Relaxed structures from a DFT study of Te on P's site in free-standing monolayer phosphorene

They can include metastable forms and reference structures, such as a clean host or a free molecule. Learned potentials proposed many of the starting structures, and made any amorphous part.

A slab (P143Te, charge +2, net moment 1 μB), relaxed in r2SCAN+rVV10:
144
Lattice="19.7268 0 0 0 27.5215 0 0 0 18" pbc="T T F"
P 3.284 8.753 7.746
P 6.574 8.755 7.738
P 9.864 8.757 7.738
P 13.154 8.755 7.739
P 16.443 8.753 7.746
P 1.644 11.874 7.719
P 4.931 11.876 7.718
P 8.22 11.878 7.718
P 11.508 11.878 7.718
P 14.796 11.876 7.719
P 18.084 11.874 7.72
P 0 13.345 7.712
P 3.288 13.345 7.712
P 6.575 13.344 7.713
P 9.864 13.343 7.714
P 13.153 13.344 7.713
P 16.44 13.345 7.712
P 1.645 16.463 7.707
P 4.933 16.465 7.711
P 8.221 16.468 7.714
P 11.507 16.468 7.714
P 14.795 16.465 7.712
P 18.083 16.463 7.707
P 0 17.933 7.718
P 3.289 17.933 7.716
P 6.576 17.933 7.717
P 9.864 17.934 7.718
P 13.152 17.933 7.718
P 16.439 17.933 7.717
P 1.649 21.049 7.727
P 18.079 21.049 7.727
P 4.936 21.051 7.733
P 8.219 21.059 7.735
P 11.509 21.059 7.736
P 14.792 21.051 7.735
P 6.574 22.525 7.746
P 9.864 22.523 7.745
P 13.154 22.525 7.746
P 4.946 2.703 7.799
P 8.222 2.716 7.77
P 11.506 2.716 7.771
P 14.782 2.703 7.8
P 3.286 4.156 7.824
P 6.578 4.184 7.777
P 9.864 4.183 7.769
P 13.15 4.184 7.778
P 16.442 4.156 7.825
P 1.642 7.28 7.779
P 4.93 7.286 7.759
P 8.22 7.291 7.751
P 11.508 7.291 7.751
P 14.798 7.286 7.76
P 18.085 7.28 7.779
P 0 8.751 7.75
P 0 22.513 7.755
P 3.292 22.519 7.757
P 16.436 22.519 7.757
P 1.671 25.627 7.765
P 8.22 25.632 7.758
P 11.508 25.632 7.758
P 18.057 25.627 7.766
P 4.925 25.659 7.787
P 14.803 25.659 7.788
P 0.001 27.036 7.804
P 3.287 27.138 7.816
P 6.585 27.109 7.777
P 9.864 27.1 7.756
P 13.143 27.11 7.778
P 16.441 27.138 7.817
P 1.64 2.685 7.91
P 18.088 2.685 7.91
P 0 4.157 7.871
P 9.864 0.408 9.85
P 0.001 9.601 9.829
P 3.288 9.599 9.827
P 6.575 9.598 9.824
P 9.864 9.598 9.824
P 13.153 9.598 9.825
P 16.44 9.599 9.828
P 1.645 11.069 9.817
P 4.932 11.066 9.814
P 8.219 11.062 9.814
P 11.508 11.062 9.814
P 14.795 11.066 9.815
P 18.083 11.069 9.817
P 0.001 14.171 9.801
P 3.288 14.171 9.801
P 6.575 14.173 9.803
P 9.864 14.174 9.805
P 13.153 14.173 9.804
P 16.44 14.171 9.802
P 1.644 15.64 9.797
P 4.931 15.639 9.801
P 8.219 15.637 9.804
P 11.508 15.637 9.805
P 14.797 15.639 9.802
P 18.084 15.64 9.798
P 0.001 18.743 9.812
P 3.289 18.744 9.812
P 6.577 18.748 9.813
P 13.15 18.748 9.814
P 16.439 18.744 9.813
P 9.864 18.755 9.813
P 1.644 20.211 9.811
P 4.932 20.213 9.82
P 8.218 20.217 9.822
P 11.509 20.217 9.822
P 14.795 20.213 9.821
P 18.084 20.211 9.812
P 6.58 23.335 9.845
P 9.864 23.334 9.843
P 13.148 23.335 9.846
P 1.652 24.764 9.834
P 8.223 24.802 9.849
P 11.505 24.802 9.85
P 18.076 24.765 9.835
P 3.364 0.425 9.93
P 6.621 0.399 9.874
P 13.106 0.399 9.875
P 16.364 0.425 9.931
P 5.004 1.879 9.892
P 8.239 1.881 9.861
P 11.488 1.881 9.862
P 14.724 1.88 9.893
P 0 5.042 9.929
P 3.3 5.034 9.899
P 6.581 5.018 9.867
P 9.864 5.016 9.86
P 13.146 5.018 9.868
P 16.428 5.034 9.901
P 1.655 6.503 9.888
P 4.945 6.496 9.863
P 8.224 6.484 9.851
P 11.504 6.484 9.851
P 14.783 6.496 9.864
P 18.073 6.503 9.888
P 0.001 23.308 9.855
P 3.307 23.311 9.862
P 16.422 23.311 9.862
P 4.935 24.801 9.869
P 14.793 24.801 9.87
P 1.844 2.021 10.047
P 17.884 2.021 10.047
Te 0 0.332 10.293

A slab (P143Te, charge +1), relaxed in r2SCAN+rVV10:
144
Lattice="19.7268 0 0 0 27.5215 0 0 0 18" pbc="T T F"
P 8.22 2.714 7.745
P 11.508 2.714 7.745
P 9.864 4.186 7.74
P 8.219 7.289 7.735
P 11.509 7.29 7.734
P 6.573 8.758 7.729
P 9.864 8.76 7.722
P 13.155 8.758 7.729
P 1.644 11.875 7.734
P 4.931 11.876 7.723
P 8.219 11.876 7.713
P 11.508 11.876 7.712
P 14.797 11.876 7.722
P 18.084 11.875 7.734
P 0 13.345 7.728
P 3.287 13.346 7.723
P 6.575 13.346 7.713
P 9.864 13.347 7.709
P 13.153 13.347 7.713
P 16.441 13.346 7.723
P 1.645 16.464 7.721
P 4.933 16.464 7.717
P 8.22 16.466 7.711
P 11.507 16.466 7.711
P 14.795 16.464 7.716
P 18.083 16.464 7.721
P 0 17.932 7.733
P 3.288 17.933 7.728
P 6.576 17.936 7.718
P 9.864 17.937 7.714
P 13.152 17.936 7.718
P 16.439 17.933 7.727
P 1.648 21.05 7.736
P 4.935 21.05 7.733
P 8.218 21.055 7.724
P 11.51 21.055 7.723
P 14.793 21.05 7.732
P 18.08 21.05 7.736
P 6.574 22.526 7.737
P 9.864 22.525 7.729
P 13.154 22.526 7.736
P 8.219 25.629 7.734
P 11.509 25.629 7.734
P 9.864 27.102 7.728
P 4.945 2.702 7.79
P 14.783 2.703 7.787
P 3.284 4.154 7.823
P 6.575 4.186 7.76
P 13.152 4.186 7.759
P 16.445 4.155 7.821
P 1.641 7.281 7.789
P 4.929 7.286 7.757
P 14.799 7.286 7.756
P 18.086 7.281 7.788
P 0 8.752 7.763
P 3.283 8.753 7.752
P 16.445 8.753 7.751
P 0.001 22.513 7.765
P 3.291 22.519 7.76
P 16.436 22.52 7.759
P 1.67 25.627 7.765
P 18.059 25.627 7.765
P 4.924 25.66 7.779
P 14.804 25.659 7.777
P 0.002 27.036 7.801
P 3.286 27.138 7.814
P 6.584 27.111 7.76
P 13.144 27.112 7.759
P 16.442 27.138 7.812
P 1.639 2.683 7.919
P 18.089 2.683 7.915
P 0.001 4.154 7.877
P 9.864 0.405 9.821
P 8.244 1.884 9.835
P 11.486 1.884 9.835
P 6.587 5.013 9.85
P 9.864 5.008 9.832
P 13.141 5.013 9.849
P 8.227 6.484 9.832
P 11.501 6.484 9.832
P 0 9.6 9.84
P 3.292 9.598 9.832
P 6.579 9.593 9.815
P 9.864 9.591 9.809
P 13.149 9.593 9.815
P 16.436 9.598 9.832
P 1.647 11.067 9.828
P 4.937 11.064 9.816
P 8.222 11.062 9.805
P 11.506 11.062 9.805
P 14.79 11.065 9.816
P 18.08 11.067 9.828
P 0 14.173 9.815
P 3.291 14.172 9.811
P 6.579 14.171 9.802
P 9.864 14.171 9.798
P 13.149 14.171 9.802
P 16.437 14.172 9.81
P 1.646 15.641 9.809
P 4.936 15.641 9.805
P 8.222 15.641 9.8
P 11.506 15.641 9.8
P 14.792 15.641 9.805
P 18.082 15.641 9.809
P 0 18.747 9.824
P 3.293 18.747 9.82
P 6.581 18.75 9.812
P 13.146 18.75 9.811
P 16.435 18.747 9.819
P 9.864 18.755 9.806
P 1.646 20.213 9.819
P 4.937 20.217 9.819
P 8.221 20.224 9.811
P 11.507 20.224 9.811
P 14.791 20.218 9.819
P 18.081 20.213 9.819
P 6.585 23.336 9.833
P 9.864 23.334 9.824
P 13.143 23.337 9.833
P 1.654 24.768 9.833
P 8.226 24.809 9.826
P 11.503 24.809 9.827
P 18.073 24.768 9.834
P 3.37 0.423 9.928
P 6.627 0.397 9.855
P 13.102 0.398 9.854
P 16.358 0.424 9.925
P 5.009 1.878 9.881
P 14.719 1.88 9.878
P 0 5.04 9.934
P 3.304 5.031 9.898
P 16.423 5.03 9.897
P 1.657 6.498 9.895
P 4.951 6.493 9.858
P 14.777 6.492 9.856
P 18.07 6.498 9.894
P 0 23.314 9.862
P 3.31 23.316 9.863
P 16.417 23.316 9.861
P 4.941 24.805 9.859
P 14.787 24.805 9.859
P 17.881 2.017 10.049
P 1.847 2.017 10.053
Te 0 0.331 10.291

A slab (P143Te, charge +1, net moment 2 μB), relaxed in r2SCAN+rVV10:
144
Lattice="19.7268 0 0 0 27.5215 0 0 0 18" pbc="T T F"
P 0 27.012 7.514
P 8.218 11.876 7.647
P 11.509 11.877 7.647
P 3.284 13.342 7.648
P 6.572 13.343 7.643
P 9.864 13.343 7.64
P 13.155 13.343 7.643
P 16.443 13.342 7.649
P 1.643 16.47 7.644
P 4.929 16.47 7.642
P 8.219 16.471 7.639
P 11.509 16.472 7.639
P 14.798 16.471 7.643
P 18.084 16.47 7.645
P 0 17.939 7.644
P 3.286 17.939 7.645
P 6.573 17.938 7.644
P 9.864 17.938 7.643
P 13.154 17.938 7.646
P 16.442 17.94 7.647
P 8.219 2.713 7.732
P 11.509 2.713 7.732
P 6.566 4.172 7.744
P 9.864 4.179 7.725
P 13.162 4.172 7.742
P 1.639 7.264 7.741
P 4.926 7.276 7.71
P 8.217 7.284 7.694
P 11.51 7.284 7.693
P 14.801 7.277 7.708
P 18.088 7.264 7.74
P 0 8.736 7.711
P 3.277 8.738 7.7
P 6.57 8.748 7.678
P 13.158 8.748 7.677
P 16.45 8.739 7.698
P 9.863 8.751 7.672
P 1.642 11.871 7.662
P 4.928 11.874 7.654
P 14.799 11.875 7.654
P 18.085 11.872 7.661
P 0 13.342 7.651
P 1.645 21.066 7.661
P 4.926 21.063 7.668
P 8.216 21.064 7.66
P 11.512 21.064 7.661
P 14.801 21.064 7.671
P 18.082 21.066 7.663
P 0 22.532 7.67
P 3.287 22.536 7.68
P 6.57 22.531 7.674
P 9.864 22.526 7.671
P 13.158 22.531 7.677
P 16.44 22.536 7.683
P 1.66 25.618 7.662
P 8.217 25.64 7.692
P 11.511 25.64 7.693
P 18.068 25.617 7.664
P 4.911 25.685 7.727
P 14.817 25.684 7.73
P 6.582 27.118 7.726
P 9.864 27.106 7.7
P 13.146 27.118 7.727
P 4.937 2.689 7.782
P 14.791 2.689 7.781
P 3.265 4.123 7.817
P 16.464 4.123 7.815
P 3.258 27.145 7.77
P 16.47 27.145 7.772
P 1.627 2.641 7.93
P 18.101 2.641 7.928
P 0.001 4.121 7.877
P 8.22 11.064 9.743
P 11.508 11.064 9.743
P 0 14.177 9.74
P 3.287 14.177 9.736
P 6.575 14.176 9.731
P 9.864 14.176 9.728
P 13.152 14.176 9.731
P 16.441 14.177 9.737
P 1.644 15.645 9.736
P 4.931 15.644 9.732
P 8.22 15.642 9.728
P 11.507 15.642 9.728
P 14.796 15.643 9.733
P 18.084 15.645 9.737
P 0.001 18.757 9.741
P 3.285 18.757 9.74
P 6.575 18.754 9.739
P 9.863 18.758 9.736
P 13.152 18.754 9.741
P 16.443 18.757 9.742
P 8.218 20.222 9.745
P 11.509 20.222 9.746
P 6.625 0.386 9.825
P 9.864 0.402 9.797
P 13.105 0.386 9.827
P 8.239 1.873 9.819
P 11.49 1.873 9.819
P 6.582 5.02 9.826
P 9.864 5.019 9.81
P 13.146 5.02 9.824
P 4.943 6.494 9.816
P 8.224 6.487 9.797
P 11.504 6.488 9.796
P 14.785 6.495 9.813
P 0 9.602 9.787
P 3.288 9.6 9.777
P 6.576 9.599 9.76
P 9.864 9.598 9.754
P 13.151 9.598 9.758
P 16.439 9.6 9.776
P 1.645 11.068 9.763
P 4.933 11.066 9.752
P 14.795 11.066 9.751
P 18.082 11.068 9.762
P 1.642 20.226 9.751
P 4.931 20.222 9.752
P 14.796 20.222 9.754
P 18.086 20.226 9.752
P 0.001 23.333 9.778
P 3.284 23.338 9.783
P 6.573 23.341 9.771
P 9.864 23.332 9.768
P 13.155 23.341 9.773
P 16.444 23.339 9.786
P 1.635 24.804 9.766
P 4.928 24.807 9.798
P 8.222 24.801 9.777
P 11.506 24.801 9.779
P 14.799 24.808 9.801
P 18.094 24.804 9.768
P 3.344 0.407 9.898
P 16.386 0.409 9.9
P 4.998 1.849 9.866
P 14.732 1.851 9.866
P 0 5.035 9.929
P 3.302 5.031 9.882
P 16.424 5.03 9.88
P 1.655 6.495 9.858
P 18.072 6.495 9.856
P 1.846 2.017 10.081
P 17.886 2.017 10.079
Te 0.003 0.388 10.486

A slab (P143Te, net moment 1 μB), relaxed in r2SCAN+rVV10:
144
Lattice="19.7268 0 0 0 27.5215 0 0 0 18" pbc="T T F"
P 8.239 7.303 7.646
P 13.177 8.749 7.643
P 3.296 8.755 7.638
P 6.601 8.783 7.618
P 9.889 8.765 7.629
P 1.648 11.87 7.594
P 4.937 11.874 7.587
P 8.228 11.877 7.586
P 11.516 11.876 7.588
P 14.802 11.873 7.596
P 18.088 11.869 7.6
P 0.004 13.341 7.586
P 3.29 13.343 7.581
P 6.581 13.346 7.577
P 9.872 13.348 7.577
P 13.159 13.345 7.58
P 16.446 13.342 7.586
P 1.641 16.467 7.582
P 4.926 16.467 7.582
P 8.212 16.466 7.58
P 11.497 16.463 7.579
P 14.787 16.463 7.579
P 18.078 16.465 7.58
P 3.283 17.938 7.6
P 6.569 17.938 7.596
P 9.854 17.937 7.591
P 13.14 17.932 7.592
P 16.432 17.933 7.594
P 19.722 17.936 7.599
P 14.761 21.025 7.626
P 18.066 21.045 7.637
P 8.195 21.068 7.647
P 11.482 21.055 7.638
P 4.95 2.744 7.737
P 8.237 2.726 7.714
P 11.526 2.713 7.73
P 3.326 4.242 7.708
P 6.6 4.202 7.708
P 9.888 4.188 7.702
P 13.179 4.176 7.735
P 1.657 7.275 7.694
P 4.959 7.304 7.654
P 11.528 7.288 7.663
P 14.816 7.272 7.688
P 18.096 7.263 7.716
P 0.008 8.739 7.661
P 16.459 8.739 7.662
P 1.638 21.061 7.651
P 4.918 21.067 7.657
P 3.276 22.537 7.71
P 6.555 22.543 7.685
P 9.843 22.53 7.672
P 13.133 22.516 7.662
P 16.405 22.498 7.672
P 19.709 22.519 7.696
P 8.196 25.636 7.721
P 11.493 25.63 7.72
P 6.563 27.122 7.746
P 9.847 27.101 7.721
P 14.802 2.683 7.796
P 16.488 4.103 7.839
P 1.649 25.642 7.789
P 18.03 25.593 7.766
P 4.885 25.691 7.788
P 14.792 25.652 7.777
P 13.134 27.103 7.765
P 16.432 27.12 7.847
P 1.702 2.736 7.918
P 0.012 4.146 7.857
P 3.247 27.169 7.856
P 18.137 2.636 7.972
P 19.688 27.025 7.959
P 0.012 9.611 9.728
P 3.302 9.611 9.713
P 6.593 9.617 9.7
P 9.877 9.615 9.707
P 13.163 9.611 9.716
P 16.448 9.612 9.73
P 1.657 11.078 9.695
P 4.944 11.081 9.686
P 8.235 11.087 9.686
P 11.521 11.081 9.688
P 14.805 11.081 9.697
P 18.093 11.079 9.702
P 0 14.171 9.671
P 3.288 14.168 9.668
P 6.576 14.168 9.666
P 9.863 14.169 9.666
P 13.15 14.172 9.668
P 16.439 14.172 9.671
P 1.645 15.637 9.668
P 4.932 15.636 9.668
P 8.219 15.636 9.667
P 11.505 15.639 9.667
P 14.794 15.64 9.667
P 18.083 15.639 9.667
P 3.28 18.729 9.702
P 6.567 18.729 9.698
P 9.848 18.732 9.692
P 13.131 18.721 9.693
P 16.424 18.724 9.694
P 19.716 18.726 9.7
P 1.633 20.194 9.72
P 4.923 20.197 9.727
P 8.206 20.202 9.72
P 11.493 20.197 9.714
P 14.775 20.187 9.707
P 18.068 20.191 9.711
P 6.602 0.445 9.82
P 9.851 0.418 9.807
P 4.982 1.925 9.838
P 8.238 1.905 9.804
P 11.482 1.885 9.821
P 9.877 5.041 9.78
P 13.159 5.032 9.811
P 3.34 5.064 9.794
P 6.601 5.058 9.785
P 1.684 6.524 9.807
P 4.972 6.544 9.761
P 8.245 6.52 9.751
P 11.521 6.506 9.768
P 14.801 6.503 9.798
P 18.091 6.516 9.835
P 16.387 23.237 9.787
P 3.296 23.293 9.828
P 6.563 23.327 9.792
P 9.841 23.314 9.776
P 13.12 23.293 9.772
P 19.703 23.269 9.805
P 1.629 24.738 9.829
P 14.774 24.745 9.834
P 18.029 24.703 9.813
P 8.207 24.795 9.803
P 11.489 24.775 9.797
P 13.093 0.396 9.854
P 3.314 0.517 9.946
P 14.717 1.868 9.881
P 16.448 5.04 9.883
P 0.026 5.062 9.894
P 4.918 24.796 9.851
P 16.356 0.413 9.96
P 1.863 2.166 10.036
P 17.939 1.938 10.108
Te 19.642 0.112 10.423

A slab (P143Te, net moment 1 μB), relaxed in r2SCAN+rVV10:
144
Lattice="19.7268 0 0 0 27.5215 0 0 0 18" pbc="T T F"
P 0.001 27.001 7.514
P 9.864 4.181 7.748
P 4.929 7.274 7.737
P 8.218 7.281 7.725
P 11.509 7.281 7.725
P 14.799 7.274 7.737
P 0 8.733 7.737
P 3.279 8.736 7.728
P 6.572 8.748 7.709
P 9.864 8.75 7.707
P 13.156 8.748 7.71
P 16.449 8.736 7.728
P 1.643 11.867 7.69
P 4.93 11.869 7.684
P 8.219 11.871 7.68
P 11.509 11.871 7.68
P 14.798 11.869 7.684
P 18.085 11.867 7.69
P 0 13.337 7.679
P 3.285 13.338 7.677
P 6.574 13.34 7.674
P 9.864 13.341 7.672
P 13.154 13.34 7.674
P 16.442 13.338 7.677
P 1.644 16.464 7.669
P 4.93 16.464 7.67
P 8.22 16.464 7.668
P 11.508 16.464 7.669
P 14.797 16.464 7.67
P 18.084 16.464 7.669
P 0 17.934 7.67
P 3.287 17.934 7.672
P 6.575 17.933 7.672
P 9.864 17.934 7.671
P 13.153 17.933 7.672
P 16.441 17.934 7.672
P 1.646 21.059 7.678
P 4.928 21.053 7.688
P 8.216 21.053 7.682
P 11.511 21.053 7.682
P 14.8 21.053 7.688
P 18.081 21.059 7.678
P 0.001 22.524 7.687
P 3.29 22.528 7.695
P 6.572 22.524 7.691
P 9.864 22.519 7.689
P 13.156 22.524 7.692
P 16.438 22.528 7.695
P 1.662 25.607 7.662
P 8.219 25.633 7.705
P 11.509 25.633 7.705
P 18.066 25.607 7.662
P 4.915 25.678 7.735
P 14.813 25.678 7.735
P 6.585 27.116 7.737
P 9.864 27.103 7.714
P 13.143 27.116 7.737
P 4.939 2.688 7.796
P 8.219 2.711 7.75
P 11.509 2.711 7.751
P 14.789 2.688 7.796
P 3.266 4.125 7.831
P 16.462 4.125 7.831
P 6.568 4.173 7.766
P 13.16 4.173 7.766
P 1.64 7.261 7.767
P 18.088 7.261 7.767
P 3.259 27.138 7.771
P 16.469 27.138 7.772
P 1.629 2.641 7.945
P 18.099 2.641 7.946
P 0 4.12 7.89
P 6.624 0.38 9.836
P 9.864 0.396 9.81
P 13.104 0.38 9.836
P 8.238 1.869 9.834
P 11.49 1.869 9.834
P 6.581 5.012 9.849
P 9.864 5.011 9.835
P 13.146 5.013 9.849
P 4.943 6.489 9.839
P 8.223 6.483 9.825
P 11.504 6.483 9.825
P 14.785 6.489 9.84
P 0.001 9.596 9.811
P 3.289 9.595 9.804
P 6.576 9.593 9.79
P 9.864 9.593 9.787
P 13.152 9.593 9.79
P 16.439 9.595 9.804
P 1.645 11.064 9.789
P 4.933 11.063 9.78
P 8.22 11.062 9.775
P 11.508 11.062 9.775
P 14.795 11.063 9.781
P 18.083 11.064 9.789
P 0.001 14.172 9.765
P 3.287 14.172 9.763
P 6.575 14.171 9.76
P 9.864 14.17 9.759
P 13.152 14.171 9.76
P 16.441 14.172 9.763
P 1.644 15.641 9.76
P 4.932 15.64 9.759
P 8.22 15.639 9.757
P 11.508 15.639 9.757
P 14.796 15.64 9.759
P 18.084 15.641 9.76
P 6.576 18.749 9.764
P 13.152 18.749 9.764
P 0.001 18.755 9.763
P 3.285 18.753 9.764
P 9.864 18.752 9.762
P 16.443 18.753 9.764
P 1.643 20.224 9.767
P 4.932 20.219 9.772
P 8.218 20.22 9.768
P 11.509 20.22 9.768
P 14.796 20.219 9.772
P 18.085 20.224 9.767
P 0.001 23.334 9.791
P 3.286 23.337 9.794
P 6.573 23.336 9.784
P 9.864 23.327 9.783
P 13.155 23.336 9.785
P 16.442 23.337 9.794
P 1.636 24.803 9.766
P 4.931 24.807 9.805
P 8.222 24.799 9.789
P 11.506 24.799 9.789
P 14.797 24.807 9.805
P 18.092 24.803 9.766
P 3.342 0.397 9.899
P 16.386 0.397 9.899
P 4.994 1.843 9.875
P 14.734 1.843 9.875
P 0 5.029 9.941
P 3.303 5.022 9.897
P 16.425 5.022 9.897
P 1.656 6.489 9.879
P 18.072 6.489 9.88
P 1.846 2.01 10.093
P 17.881 2.01 10.093
Te 0.001 0.377 10.486

A slab (P143Te, net moment 1 μB), relaxed in r2SCAN+rVV10:
144
Lattice="19.7268 0 0 0 27.5215 0 0 0 18" pbc="T T F"
P 0 27.009 7.515
P 6.574 13.342 7.647
P 9.864 13.343 7.645
P 13.154 13.342 7.647
P 16.442 13.341 7.65
P 1.644 16.47 7.643
P 4.93 16.47 7.644
P 8.219 16.47 7.642
P 11.508 16.47 7.642
P 14.797 16.47 7.644
P 18.084 16.47 7.643
P 0 17.94 7.646
P 3.287 17.94 7.648
P 6.575 17.94 7.649
P 9.864 17.94 7.647
P 13.153 17.94 7.649
P 16.441 17.94 7.648
P 8.219 2.712 7.749
P 11.509 2.712 7.748
P 9.864 4.182 7.744
P 4.929 7.275 7.723
P 8.219 7.281 7.712
P 11.509 7.281 7.712
P 14.799 7.275 7.722
P 0.001 8.735 7.719
P 3.279 8.738 7.709
P 6.572 8.749 7.692
P 13.156 8.749 7.691
P 16.449 8.738 7.709
P 9.864 8.751 7.689
P 1.643 11.869 7.664
P 4.93 11.871 7.659
P 8.219 11.873 7.655
P 11.509 11.873 7.655
P 14.798 11.871 7.659
P 18.085 11.869 7.664
P 0 13.34 7.652
P 3.286 13.341 7.65
P 1.646 21.066 7.664
P 4.928 21.061 7.673
P 8.216 21.06 7.667
P 11.511 21.06 7.667
P 14.8 21.061 7.673
P 18.082 21.066 7.664
P 0 22.532 7.677
P 3.289 22.536 7.684
P 6.572 22.531 7.681
P 9.864 22.527 7.679
P 13.156 22.531 7.681
P 16.438 22.536 7.685
P 1.661 25.615 7.661
P 8.218 25.638 7.702
P 11.51 25.638 7.702
P 18.067 25.615 7.661
P 4.915 25.683 7.732
P 14.813 25.683 7.732
P 6.584 27.121 7.737
P 9.864 27.108 7.713
P 13.143 27.121 7.737
P 4.938 2.69 7.794
P 14.789 2.69 7.793
P 3.266 4.126 7.827
P 16.462 4.126 7.826
P 6.568 4.175 7.761
P 13.16 4.175 7.76
P 1.64 7.262 7.752
P 18.088 7.262 7.752
P 3.26 27.143 7.772
P 16.468 27.143 7.772
P 1.628 2.644 7.94
P 18.1 2.643 7.939
P 0.001 4.123 7.885
P 0 14.176 9.737
P 3.287 14.176 9.736
P 6.575 14.175 9.733
P 9.864 14.174 9.732
P 13.152 14.175 9.733
P 16.441 14.176 9.736
P 1.644 15.645 9.733
P 4.931 15.644 9.732
P 8.22 15.643 9.73
P 11.508 15.643 9.73
P 14.796 15.644 9.732
P 18.084 15.645 9.733
P 0.001 18.755 9.741
P 3.285 18.754 9.742
P 6.576 18.75 9.743
P 9.864 18.753 9.74
P 13.152 18.75 9.743
P 16.443 18.754 9.742
P 6.624 0.383 9.836
P 9.864 0.399 9.81
P 13.105 0.384 9.836
P 8.238 1.873 9.833
P 11.49 1.873 9.833
P 6.581 5.019 9.842
P 9.864 5.017 9.828
P 13.146 5.019 9.841
P 4.943 6.496 9.827
P 8.224 6.489 9.814
P 11.504 6.489 9.814
P 14.785 6.496 9.827
P 0 9.603 9.791
P 3.289 9.601 9.783
P 6.576 9.6 9.77
P 9.864 9.6 9.768
P 13.152 9.6 9.77
P 16.439 9.601 9.783
P 1.645 11.07 9.765
P 4.933 11.069 9.757
P 8.22 11.068 9.752
P 11.508 11.068 9.752
P 14.795 11.069 9.757
P 18.083 11.07 9.765
P 1.643 20.224 9.75
P 4.932 20.22 9.755
P 8.219 20.221 9.75
P 11.509 20.221 9.75
P 14.796 20.22 9.755
P 18.085 20.224 9.75
P 0.001 23.335 9.783
P 3.285 23.339 9.786
P 6.573 23.337 9.777
P 9.864 23.328 9.775
P 13.155 23.337 9.777
P 16.443 23.339 9.786
P 1.636 24.805 9.763
P 4.93 24.808 9.801
P 8.222 24.8 9.785
P 11.506 24.8 9.785
P 14.797 24.808 9.8
P 18.092 24.805 9.763
P 3.341 0.402 9.9
P 16.387 0.402 9.9
P 4.994 1.847 9.875
P 14.734 1.848 9.874
P 0 5.036 9.935
P 3.303 5.03 9.892
P 16.425 5.029 9.891
P 1.656 6.497 9.867
P 18.072 6.497 9.867
P 1.845 2.015 10.088
P 17.884 2.014 10.087
Te 0.001 0.38 10.485

A slab (P143Te, charge +1), relaxed in HSE06:
144
Lattice="19.7035 0 0 0 27.4992 0 0 0 18" pbc="T T F"
P 0 13.333 7.749
P 3.284 13.333 7.747
P 6.568 13.334 7.745
P 9.852 13.334 7.745
P 13.136 13.334 7.746
P 16.42 13.333 7.748
P 1.643 16.449 7.738
P 4.928 16.45 7.739
P 14.776 16.449 7.739
P 18.061 16.449 7.738
P 8.211 16.451 7.739
P 11.493 16.451 7.739
P 0 17.917 7.746
P 3.285 17.918 7.744
P 6.569 17.92 7.742
P 9.852 17.922 7.741
P 13.135 17.92 7.742
P 16.418 17.918 7.744
P 1.647 21.031 7.749
P 18.057 21.031 7.75
P 4.942 2.705 7.814
P 8.213 2.714 7.784
P 11.492 2.714 7.784
P 14.762 2.704 7.814
P 3.285 4.16 7.841
P 6.572 4.187 7.795
P 9.852 4.187 7.785
P 13.132 4.186 7.796
P 16.419 4.159 7.843
P 1.64 7.277 7.813
P 4.925 7.281 7.793
P 8.21 7.284 7.782
P 11.493 7.284 7.782
P 14.779 7.281 7.793
P 18.063 7.277 7.813
P 0 8.747 7.787
P 3.281 8.748 7.782
P 16.422 8.748 7.782
P 6.567 8.752 7.771
P 9.852 8.754 7.769
P 13.137 8.752 7.771
P 1.642 11.864 7.758
P 4.926 11.864 7.755
P 8.21 11.864 7.752
P 11.494 11.864 7.752
P 14.777 11.864 7.755
P 18.061 11.864 7.758
P 4.931 21.033 7.752
P 8.21 21.039 7.751
P 11.495 21.039 7.751
P 14.773 21.034 7.752
P 0 22.493 7.775
P 3.288 22.501 7.777
P 6.568 22.509 7.762
P 9.852 22.508 7.76
P 13.136 22.509 7.762
P 16.416 22.502 7.776
P 1.673 25.603 7.78
P 4.922 25.637 7.799
P 8.211 25.61 7.767
P 11.493 25.61 7.767
P 14.782 25.638 7.799
P 18.032 25.605 7.781
P 0.001 27.013 7.819
P 3.286 27.114 7.827
P 6.579 27.091 7.788
P 9.852 27.083 7.765
P 13.125 27.092 7.788
P 16.419 27.116 7.827
P 1.64 2.691 7.924
P 18.063 2.69 7.924
P 0 4.159 7.891
P 9.852 0.404 9.847
P 6.569 9.587 9.844
P 9.852 9.585 9.843
P 13.135 9.587 9.844
P 1.644 11.06 9.842
P 4.929 11.058 9.838
P 8.211 11.055 9.835
P 11.493 11.055 9.835
P 14.775 11.058 9.838
P 18.06 11.06 9.842
P 0 14.162 9.822
P 3.285 14.162 9.822
P 6.569 14.162 9.821
P 9.852 14.161 9.821
P 13.135 14.162 9.821
P 16.419 14.162 9.822
P 1.643 15.63 9.816
P 4.927 15.63 9.817
P 8.211 15.631 9.818
P 11.493 15.631 9.818
P 14.777 15.63 9.817
P 18.061 15.63 9.816
P 0 18.731 9.825
P 3.287 18.732 9.824
P 6.572 18.735 9.823
P 9.852 18.739 9.821
P 13.133 18.735 9.823
P 16.417 18.732 9.824
P 1.643 20.198 9.821
P 4.929 20.202 9.826
P 8.21 20.208 9.826
P 11.494 20.208 9.826
P 14.775 20.202 9.826
P 18.061 20.198 9.822
P 6.575 23.317 9.847
P 9.852 23.315 9.844
P 13.129 23.317 9.847
P 1.65 24.747 9.837
P 18.053 24.748 9.838
P 8.215 24.788 9.846
P 11.49 24.789 9.846
P 3.363 0.421 9.925
P 6.616 0.397 9.872
P 13.089 0.397 9.872
P 16.342 0.421 9.926
P 4.999 1.878 9.891
P 8.231 1.882 9.86
P 11.473 1.882 9.861
P 14.705 1.879 9.892
P 0 5.035 9.94
P 3.297 5.023 9.907
P 6.576 5.007 9.875
P 9.852 5.003 9.866
P 13.128 5.007 9.875
P 16.407 5.023 9.909
P 1.654 6.493 9.905
P 4.942 6.486 9.88
P 8.216 6.478 9.866
P 11.488 6.477 9.866
P 14.762 6.485 9.88
P 18.049 6.493 9.905
P 0 9.593 9.854
P 3.286 9.591 9.851
P 16.418 9.591 9.851
P 0 23.292 9.86
P 3.305 23.296 9.867
P 16.399 23.297 9.866
P 4.933 24.785 9.868
P 14.771 24.786 9.868
P 1.845 2.016 10.043
P 17.861 2.015 10.043
Te 0.001 0.337 10.262
